Relaxed surfaces of FeCu2S3 (Pnma)

Miller indices refer to the conventional cell with roughly a = 6.1 Å, b = 10.9 Å, c = 6.4 Å. A slab's termination, or an adsorbate's site, needn't be the most stable one. Unless it was free, the lattice is the bulk crystal's, which may come from another functional.

A (010) slab (16 Cu, 8 Fe and 24 S atoms), relaxed in r2SCAN:
48
Lattice="6.1306 0 0 0 12.7842 0 0 0 23.3737" pbc="T T F"
S 1.609 3.539 7.006
S 4.65 5.894 7.018
S 1.609 9.931 7.006
S 4.65 12.286 7.018
Cu 3.664 4.045 7.629
Cu 0.567 5.358 7.617
Cu 3.664 10.437 7.629
Cu 0.567 11.75 7.617
Fe 3.89 0.41 8.886
S 1.622 0.47 8.929
S 4.7 2.536 8.937
Fe 0.834 2.605 8.856
Fe 3.89 6.802 8.886
S 1.622 6.862 8.929
S 4.7 8.928 8.937
Fe 0.834 8.997 8.856
S 1.577 3.628 10.72
S 4.622 5.767 10.743
S 1.577 10.02 10.72
S 4.622 12.159 10.743
Cu 3.858 3.642 10.794
Cu 0.765 5.729 10.762
Cu 3.858 10.034 10.794
Cu 0.765 12.121 10.762
S 1.509 0.403 12.631
Cu 5.366 0.442 12.612
Cu 2.272 2.529 12.58
S 1.509 6.795 12.631
Cu 5.366 6.834 12.612
Cu 2.272 8.921 12.58
S 4.554 2.542 12.654
S 4.554 8.935 12.654
S 1.431 3.635 14.437
S 4.509 5.7 14.445
S 1.431 10.027 14.437
S 4.509 12.092 14.445
Fe 5.297 3.565 14.517
Fe 2.24 5.76 14.487
Fe 5.297 9.957 14.517
Fe 2.24 12.153 14.487
Cu 2.467 2.126 15.745
Cu 2.467 8.518 15.745
Cu 5.563 0.813 15.756
Cu 5.563 7.205 15.756
S 1.481 0.276 16.356
S 4.521 2.632 16.368
S 1.481 6.668 16.356
S 4.521 9.024 16.368

A (010) slab with CO2H added as an adsorbate (1 C, 16 Cu, 8 Fe, 1 H, 2 O and 24 S atoms, net moment 0.9 μB), relaxed in r2SCAN with the first 24 atoms held:
52
Lattice="6.1306 0 0 0 12.7842 0 0 0 23.3737" pbc="T T F"
S 1.609 3.539 5.756
S 4.65 5.894 5.768
S 1.609 9.931 5.756
S 4.65 12.286 5.768
Cu 3.664 4.045 6.379
Cu 0.567 5.358 6.367
Cu 3.664 10.437 6.379
Cu 0.567 11.75 6.367
Fe 3.89 0.41 7.636
Fe 0.834 2.605 7.606
Fe 3.89 6.802 7.636
Fe 0.834 8.997 7.606
S 1.622 0.47 7.679
S 4.7 2.536 7.687
S 1.622 6.862 7.679
S 4.7 8.928 7.687
S 1.577 3.628 9.47
Cu 3.858 3.642 9.544
Cu 0.765 5.729 9.512
S 4.622 5.767 9.493
S 1.577 10.02 9.47
Cu 3.858 10.034 9.544
Cu 0.765 12.121 9.512
S 4.622 12.159 9.493
Cu 2.26 2.531 11.332
Cu 2.261 8.898 11.319
S 1.524 0.395 11.391
Cu 5.38 0.439 11.365
S 4.54 2.527 11.392
S 1.489 6.791 11.406
Cu 5.353 6.808 11.378
S 4.543 8.912 11.397
Fe 5.337 10.005 13.14
S 1.379 3.658 13.162
S 4.482 5.667 13.197
S 1.451 10.024 13.155
Fe 2.281 12.135 13.232
S 4.556 12.115 13.243
Fe 5.245 3.534 13.265
Fe 2.217 5.787 13.288
Cu 2.229 2.072 14.474
Cu 5.678 7.054 14.487
Cu 5.71 0.842 14.563
Cu 1.986 8.655 14.83
S 4.368 2.511 15.028
S 4.439 8.856 15.024
S 1.556 0.137 15.195
S 1.533 6.552 15.256
C 5.428 9.773 16.262
O 0.493 9.67 16.368
H 3.787 10.553 16.814
O 4.726 10.574 17.051

A (010) slab (16 Cu, 8 Fe and 24 S atoms), relaxed in r2SCAN with the first 24 atoms held:
48
Lattice="6.1306 0 0 0 12.7842 0 0 0 23.3737" pbc="T T F"
S 1.609 3.539 5.756
S 4.65 5.894 5.768
S 1.609 9.931 5.756
S 4.65 12.286 5.768
Cu 3.664 4.045 6.379
Cu 0.567 5.358 6.367
Cu 3.664 10.437 6.379
Cu 0.567 11.75 6.367
Fe 3.89 0.41 7.636
Fe 0.834 2.605 7.606
Fe 3.89 6.802 7.636
Fe 0.834 8.997 7.606
S 1.622 0.47 7.679
S 4.7 2.536 7.687
S 1.622 6.862 7.679
S 4.7 8.928 7.687
S 1.577 3.628 9.47
Cu 3.858 3.642 9.544
Cu 0.765 5.729 9.512
S 4.622 5.767 9.493
S 1.577 10.02 9.47
Cu 3.858 10.034 9.544
Cu 0.765 12.121 9.512
S 4.622 12.159 9.493
Cu 2.27 2.515 11.318
Cu 2.268 8.915 11.329
S 1.512 0.391 11.396
Cu 5.367 0.435 11.369
S 4.549 2.535 11.399
S 1.511 6.787 11.395
Cu 5.366 6.825 11.375
S 4.548 8.927 11.398
S 1.4 3.64 13.15
Fe 2.273 5.741 13.234
S 4.541 5.709 13.235
S 1.392 10.039 13.157
Fe 2.275 12.14 13.243
S 4.543 12.104 13.233
Fe 5.265 3.549 13.272
Fe 5.254 9.941 13.273
Cu 5.687 0.828 14.549
Cu 2.252 2.068 14.483
Cu 2.225 8.457 14.479
Cu 5.687 7.216 14.555
S 4.383 2.519 15.028
S 4.366 8.901 15.022
S 1.533 0.144 15.189
S 1.532 6.528 15.187

A (010) slab with CO2H added as an adsorbate (1 C, 16 Cu, 8 Fe, 1 H, 2 O and 24 S atoms, net moment 1 μB), relaxed in r2SCAN with the first 24 atoms held:
52
Lattice="6.1306 0 0 0 12.7842 0 0 0 23.3737" pbc="T T F"
S 1.609 3.539 5.756
S 4.65 5.894 5.768
S 1.609 9.931 5.756
S 4.65 12.286 5.768
Cu 3.664 4.045 6.379
Cu 0.567 5.358 6.367
Cu 3.664 10.437 6.379
Cu 0.567 11.75 6.367
Fe 3.89 0.41 7.636
Fe 0.834 2.605 7.606
Fe 3.89 6.802 7.636
Fe 0.834 8.997 7.606
S 1.622 0.47 7.679
S 4.7 2.536 7.687
S 1.622 6.862 7.679
S 4.7 8.928 7.687
S 1.577 3.628 9.47
Cu 3.858 3.642 9.544
Cu 0.765 5.729 9.512
S 4.622 5.767 9.493
S 1.577 10.02 9.47
Cu 3.858 10.034 9.544
Cu 0.765 12.121 9.512
S 4.622 12.159 9.493
S 1.463 0.456 11.335
Cu 2.322 2.548 11.344
Cu 5.396 6.853 11.346
Cu 2.233 8.9 11.337
Cu 5.315 0.442 11.375
S 4.607 2.581 11.416
S 1.539 6.746 11.414
S 4.516 8.927 11.399
S 1.317 10.091 13.134
Fe 5.457 3.653 13.198
Fe 2.329 5.687 13.25
S 4.603 5.765 13.212
S 4.378 12.133 13.215
Fe 2.117 12.215 13.188
S 1.6 3.506 13.309
Fe 5.172 9.98 13.269
Cu 2.204 8.508 14.439
Cu 5.691 7.275 14.561
S 1.132 0.451 14.838
Cu 5.072 0.683 14.99
S 4.332 8.932 15.035
Cu 2.504 2.244 15.051
S 4.673 2.888 15.078
S 1.548 6.567 15.149
O 4.089 0.115 16.583
O 2.652 1.814 16.953
C 3.335 0.817 17.299
H 3.25 0.527 18.357

A (010) slab with CO2H added as an adsorbate (1 C, 16 Cu, 8 Fe, 1 H, 2 O and 24 S atoms, net moment 0.1 μB), relaxed in r2SCAN with the first 24 atoms held:
52
Lattice="6.1306 0 0 0 12.7842 0 0 0 23.3737" pbc="T T F"
S 1.609 3.539 5.756
S 4.65 5.894 5.768
S 1.609 9.931 5.756
S 4.65 12.286 5.768
Cu 3.664 4.045 6.379
Cu 0.567 5.358 6.367
Cu 3.664 10.437 6.379
Cu 0.567 11.75 6.367
Fe 3.89 0.41 7.636
Fe 0.834 2.605 7.606
Fe 3.89 6.802 7.636
Fe 0.834 8.997 7.606
S 1.622 0.47 7.679
S 4.7 2.536 7.687
S 1.622 6.862 7.679
S 4.7 8.928 7.687
S 1.577 3.628 9.47
Cu 3.858 3.642 9.544
Cu 0.765 5.729 9.512
S 4.622 5.767 9.493
S 1.577 10.02 9.47
Cu 3.858 10.034 9.544
Cu 0.765 12.121 9.512
S 4.622 12.159 9.493
Cu 5.381 6.843 11.345
Cu 2.279 8.933 11.341
S 1.478 0.438 11.362
Cu 5.331 0.441 11.36
S 4.554 2.546 11.417
Cu 2.271 2.559 11.356
S 1.526 6.805 11.378
S 4.561 8.936 11.399
S 4.45 12.044 13.119
S 1.477 3.675 13.238
S 4.531 5.664 13.162
S 1.461 10.04 13.192
Fe 2.178 12.182 13.204
Fe 5.338 3.542 13.283
Fe 2.264 5.82 13.265
Fe 5.333 9.951 13.252
Cu 5.896 7.019 14.279
Cu 2.548 2.141 14.513
S 1.286 0.433 14.952
Cu 5.193 0.377 15.039
S 1.816 7.028 15.044
S 4.614 2.541 15.115
S 4.872 8.811 15.067
Cu 2.645 9.098 15.054
O 4.298 11.909 16.287
O 2.572 10.467 16.392
C 3.25 11.456 16.787
H 2.852 11.942 17.693

A (010) slab with CO2H added as an adsorbate (1 C, 16 Cu, 8 Fe, 1 H, 2 O and 24 S atoms, net moment 0.9 μB), relaxed in r2SCAN with the first 24 atoms held:
52
Lattice="6.1306 0 0 0 12.7842 0 0 0 23.3737" pbc="T T F"
S 1.609 3.539 5.756
S 4.65 5.894 5.768
S 1.609 9.931 5.756
S 4.65 12.286 5.768
Cu 3.664 4.045 6.379
Cu 0.567 5.358 6.367
Cu 3.664 10.437 6.379
Cu 0.567 11.75 6.367
Fe 3.89 0.41 7.636
Fe 0.834 2.605 7.606
Fe 3.89 6.802 7.636
Fe 0.834 8.997 7.606
S 1.622 0.47 7.679
S 4.7 2.536 7.687
S 1.622 6.862 7.679
S 4.7 8.928 7.687
S 1.577 3.628 9.47
Cu 3.858 3.642 9.544
Cu 0.765 5.729 9.512
S 4.622 5.767 9.493
S 1.577 10.02 9.47
Cu 3.858 10.034 9.544
Cu 0.765 12.121 9.512
S 4.622 12.159 9.493
Cu 2.254 8.935 11.348
S 1.481 0.443 11.358
Cu 5.34 0.442 11.364
Cu 2.291 2.552 11.35
S 4.577 2.561 11.423
S 1.518 6.802 11.36
Cu 5.372 6.854 11.354
S 4.528 8.935 11.435
Fe 2.318 5.673 13.092
S 1.343 10.101 13.132
S 4.557 5.683 13.177
S 4.428 12.066 13.167
Fe 2.155 12.208 13.225
S 1.497 3.589 13.268
Fe 5.359 3.569 13.286
Fe 5.221 9.929 13.342
Cu 2.653 8.844 14.388
Cu 5.259 0.866 14.497
Cu 5.46 7.19 14.526
Cu 2.636 2.09 14.601
S 1.54 6.956 14.868
S 1.278 0.415 15.001
S 4.604 2.793 15.239
S 4.617 9.054 15.32
C 2.074 5.993 16.377
H 3.447 7.314 16.542
O 1.488 5.016 16.708
O 3.121 6.51 16.993

A (010) slab (16 Cu, 8 Fe and 24 S atoms, net moment 0.2 μB), relaxed in r2SCAN with the first 24 atoms held:
48
Lattice="6.1306 0 0 0 12.7842 0 0 0 23.3737" pbc="T T F"
S 1.609 3.539 5.756
S 4.65 5.894 5.768
S 1.609 9.931 5.756
S 4.65 12.286 5.768
Cu 3.664 4.045 6.379
Cu 0.567 5.358 6.367
Cu 3.664 10.437 6.379
Cu 0.567 11.75 6.367
Fe 3.89 0.41 7.636
Fe 0.834 2.605 7.606
Fe 3.89 6.802 7.636
Fe 0.834 8.997 7.606
S 1.622 0.47 7.679
S 4.7 2.536 7.687
S 1.622 6.862 7.679
S 4.7 8.928 7.687
S 1.577 3.628 9.47
Cu 3.858 3.642 9.544
Cu 0.765 5.729 9.512
S 4.622 5.767 9.493
S 1.577 10.02 9.47
Cu 3.858 10.034 9.544
Cu 0.765 12.121 9.512
S 4.622 12.159 9.493
Cu 2.298 2.538 11.332
Cu 2.248 8.912 11.335
S 1.484 0.43 11.36
Cu 5.339 0.452 11.364
S 4.584 2.575 11.428
S 1.53 6.77 11.401
Cu 5.389 6.83 11.357
S 4.528 8.91 11.389
S 1.513 3.583 13.228
Fe 2.307 5.714 13.238
S 4.579 5.752 13.228
S 1.347 10.076 13.151
S 4.423 12.044 13.156
Fe 2.159 12.203 13.231
Fe 5.374 3.621 13.272
Fe 5.218 9.909 13.269
Cu 5.274 0.853 14.468
Cu 2.205 8.482 14.454
Cu 2.641 2.087 14.563
Cu 5.694 7.254 14.577
S 1.286 0.418 15.003
S 4.337 8.91 15.041
S 4.611 2.786 15.199
S 1.544 6.543 15.165
